Relaxed point defects in Gd25Rh53 (P-3m1)

Each is one defect in a periodic cell, named by the atoms that it adds and removes. Nearby atoms may have rearranged, and its site needn't be the most stable one. Unless it was free, the lattice is the bulk crystal's, which may come from another functional.

One Rh vacancy (Gd75Rh158, net moment 524.5 μB), relaxed in r2SCAN:
233
Lattice="-7.9583 -4.5947 0 7.9583 -4.5947 0 0 0 56.534" pbc="T T T"
Gd 0 -9.071 0.007
Gd -2.55 -4.654 0.007
Gd 2.55 -4.654 0.007
Rh -5.266 -3.086 0.016
Rh 5.266 -3.086 0.016
Rh 0 -3.017 0.016
Rh -1.303 -6.879 2.07
Rh 1.303 -6.879 2.07
Rh -5.295 -4.599 2.125
Rh 0 -4.622 2.07
Rh 5.295 -4.599 2.125
Rh -3.97 -2.304 2.125
Rh -1.325 -2.286 2.125
Rh 1.325 -2.286 2.125
Rh 3.97 -2.304 2.125
Gd -2.655 -4.593 3.582
Gd 2.655 -4.593 3.582
Gd 0 -0.003 3.582
Rh 0 -6.126 4.305
Rh -2.653 -1.532 4.344
Rh 2.653 -1.532 4.344
Gd -2.639 -7.65 4.825
Gd 2.639 -7.65 4.825
Gd 0 -3.079 4.825
Rh 0 -7.663 6.467
Rh -3.972 -5.357 6.476
Rh -1.331 -5.358 6.467
Rh 1.331 -5.358 6.467
Rh 3.972 -5.357 6.476
Rh -2.652 -3.071 6.476
Rh 2.652 -3.071 6.476
Rh -1.319 -0.761 6.476
Rh 1.319 -0.761 6.476
Gd -5.304 -3.064 8.091
Gd 0 -3.061 8.091
Gd 5.304 -3.064 8.091
Rh 0 -9.181 8.663
Rh -2.645 -4.599 8.663
Rh 2.645 -4.599 8.663
Gd 0 -6.126 9.191
Gd -2.653 -1.532 9.192
Gd 2.653 -1.532 9.192
Rh -2.653 -6.127 10.838
Rh 2.653 -6.127 10.838
Rh -6.631 -3.828 10.838
Rh -3.98 -3.829 10.834
Rh -1.325 -3.828 10.838
Rh 1.325 -3.828 10.838
Rh 3.98 -3.829 10.834
Rh 6.631 -3.828 10.838
Rh 0 -1.532 10.834
Gd 0 -6.126 12.459
Gd -2.653 -1.532 12.458
Gd 2.653 -1.532 12.458
Rh -5.304 -3.064 13.017
Rh 0 -3.062 13.017
Rh 5.304 -3.064 13.017
Gd -2.653 -4.595 13.56
Gd 2.653 -4.595 13.56
Gd 0 0 13.56
Rh -1.326 -6.892 15.193
Rh 1.326 -6.892 15.193
Rh -5.305 -4.595 15.194
Rh 0 -4.595 15.193
Rh 5.305 -4.595 15.194
Rh -3.979 -2.297 15.194
Rh -1.327 -2.297 15.194
Rh 1.327 -2.297 15.194
Rh 3.979 -2.297 15.194
Gd -2.652 -4.595 16.821
Gd 2.652 -4.595 16.821
Gd 0 0 16.821
Rh 0 -6.126 17.373
Rh -2.653 -1.532 17.374
Rh 2.653 -1.532 17.374
Gd -5.305 -3.063 17.921
Gd 0 -3.063 17.921
Gd 5.305 -3.063 17.921
Rh 0 -7.658 19.552
Rh -3.979 -5.36 19.552
Rh -1.326 -5.361 19.552
Rh 1.326 -5.361 19.552
Rh 3.979 -5.36 19.552
Rh -2.653 -3.063 19.552
Rh 2.653 -3.063 19.552
Rh -1.326 -0.766 19.552
Rh 1.326 -0.766 19.552
Gd -5.306 -3.063 21.181
Gd 0 -3.063 21.181
Gd 5.306 -3.063 21.181
Rh -2.653 -4.595 21.731
Rh 2.653 -4.595 21.731
Rh 0 0 21.731
Gd 0 -6.126 22.281
Gd -2.653 -1.532 22.281
Gd 2.653 -1.532 22.281
Rh -2.653 -6.126 23.91
Rh 2.653 -6.126 23.91
Rh -6.632 -3.829 23.91
Rh -3.979 -3.829 23.91
Rh -1.326 -3.829 23.91
Rh 1.326 -3.829 23.91
Rh 3.979 -3.829 23.91
Rh 6.632 -3.829 23.91
Rh 0 -1.532 23.91
Gd 0 -6.126 25.54
Gd -2.653 -1.532 25.54
Gd 2.653 -1.532 25.54
Rh -5.305 -3.063 26.09
Rh 0 -3.063 26.09
Rh 5.305 -3.063 26.09
Gd -2.653 -4.595 26.639
Gd 2.653 -4.595 26.639
Gd 0 0 26.639
Rh -1.326 -6.892 28.269
Rh 1.326 -6.892 28.269
Rh -5.306 -4.595 28.269
Rh 0 -4.595 28.269
Rh 5.306 -4.595 28.269
Rh -3.979 -2.297 28.269
Rh -1.326 -2.297 28.269
Rh 1.326 -2.297 28.269
Rh 3.979 -2.297 28.269
Gd -2.653 -4.595 29.898
Gd 2.653 -4.595 29.898
Gd 0 0 29.898
Rh 0 -6.126 30.448
Rh -2.653 -1.532 30.448
Rh 2.653 -1.532 30.448
Gd -5.306 -3.063 30.997
Gd 0 -3.063 30.997
Gd 5.306 -3.063 30.997
Rh 0 -7.658 32.627
Rh -3.979 -5.361 32.627
Rh -1.326 -5.361 32.627
Rh 1.326 -5.361 32.627
Rh 3.979 -5.361 32.627
Rh -2.653 -3.063 32.627
Rh 2.653 -3.063 32.627
Rh -1.326 -0.766 32.627
Rh 1.326 -0.766 32.627
Gd -5.306 -3.063 34.257
Gd 0 -3.064 34.257
Gd 5.306 -3.063 34.257
Rh -2.653 -4.595 34.806
Rh 2.653 -4.595 34.806
Rh 0 0 34.806
Gd 0 -6.126 35.357
Gd -2.653 -1.532 35.355
Gd 2.653 -1.532 35.355
Rh -2.653 -6.126 36.985
Rh 2.653 -6.126 36.985
Rh -6.632 -3.829 36.985
Rh -3.979 -3.829 36.985
Rh -1.327 -3.829 36.985
Rh 1.327 -3.829 36.985
Rh 3.979 -3.829 36.985
Rh 6.632 -3.829 36.985
Rh 0 -1.532 36.985
Gd 0 -6.126 38.618
Gd -2.653 -1.532 38.615
Gd 2.653 -1.532 38.615
Rh -2.652 -7.657 39.164
Rh 2.652 -7.657 39.164
Rh 0 -3.064 39.164
Gd -2.653 -4.594 39.715
Gd 2.653 -4.594 39.715
Gd 0 -0.001 39.715
Rh -1.327 -6.892 41.346
Rh 1.327 -6.892 41.346
Rh -5.306 -4.594 41.342
Rh 0 -4.594 41.346
Rh 5.306 -4.594 41.342
Rh -3.98 -2.297 41.342
Rh -1.326 -2.298 41.342
Rh 1.326 -2.298 41.342
Rh 3.98 -2.297 41.342
Gd -2.653 -4.595 42.976
Gd 2.653 -4.595 42.976
Gd 0 0 42.976
Rh 0 -6.126 43.525
Rh -2.653 -1.532 43.518
Rh 2.653 -1.532 43.518
Gd -5.306 -3.063 44.079
Gd 0 -3.063 44.079
Gd 5.306 -3.063 44.079
Rh 0 -7.659 45.704
Rh -3.981 -5.36 45.699
Rh -1.328 -5.36 45.704
Rh 1.328 -5.36 45.704
Rh 3.981 -5.36 45.699
Rh -2.654 -3.062 45.699
Rh 2.654 -3.062 45.699
Rh -1.327 -0.767 45.699
Rh 1.327 -0.767 45.699
Gd -5.302 -3.065 47.348
Gd 0 -3.059 47.348
Gd 5.302 -3.065 47.348
Rh -2.661 -4.59 47.875
Rh 2.661 -4.59 47.875
Rh 0 -0.009 47.875
Gd 0 -6.126 48.421
Gd -2.653 -1.532 48.439
Gd 2.653 -1.532 48.439
Rh -1.318 -8.427 50.054
Rh 1.318 -8.427 50.054
Rh -2.652 -6.118 50.054
Rh 2.652 -6.118 50.054
Rh -3.976 -3.831 50.096
Rh -1.333 -3.834 50.054
Rh 1.333 -3.834 50.054
Rh 3.976 -3.831 50.096
Rh 0 -1.528 50.096
Gd 0 -6.126 51.656
Gd -2.653 -1.532 51.676
Gd 2.653 -1.532 51.676
Rh -2.602 -7.628 52.223
Rh 2.602 -7.628 52.223
Rh 0 -3.122 52.223
Gd -2.662 -4.589 52.948
Gd 2.662 -4.589 52.948
Gd 0 -0.011 52.948
Rh -5.302 -4.596 54.407
Rh 5.302 -4.596 54.407
Rh -3.977 -2.3 54.407
Rh -1.325 -2.294 54.407
Rh 1.325 -2.294 54.407
Rh 3.977 -2.3 54.407
Rh -1.3 -6.877 54.453
Rh 1.3 -6.877 54.453
Rh 0 -4.625 54.453
Rh -2.653 -1.532 56.507
Rh 2.653 -1.532 56.507
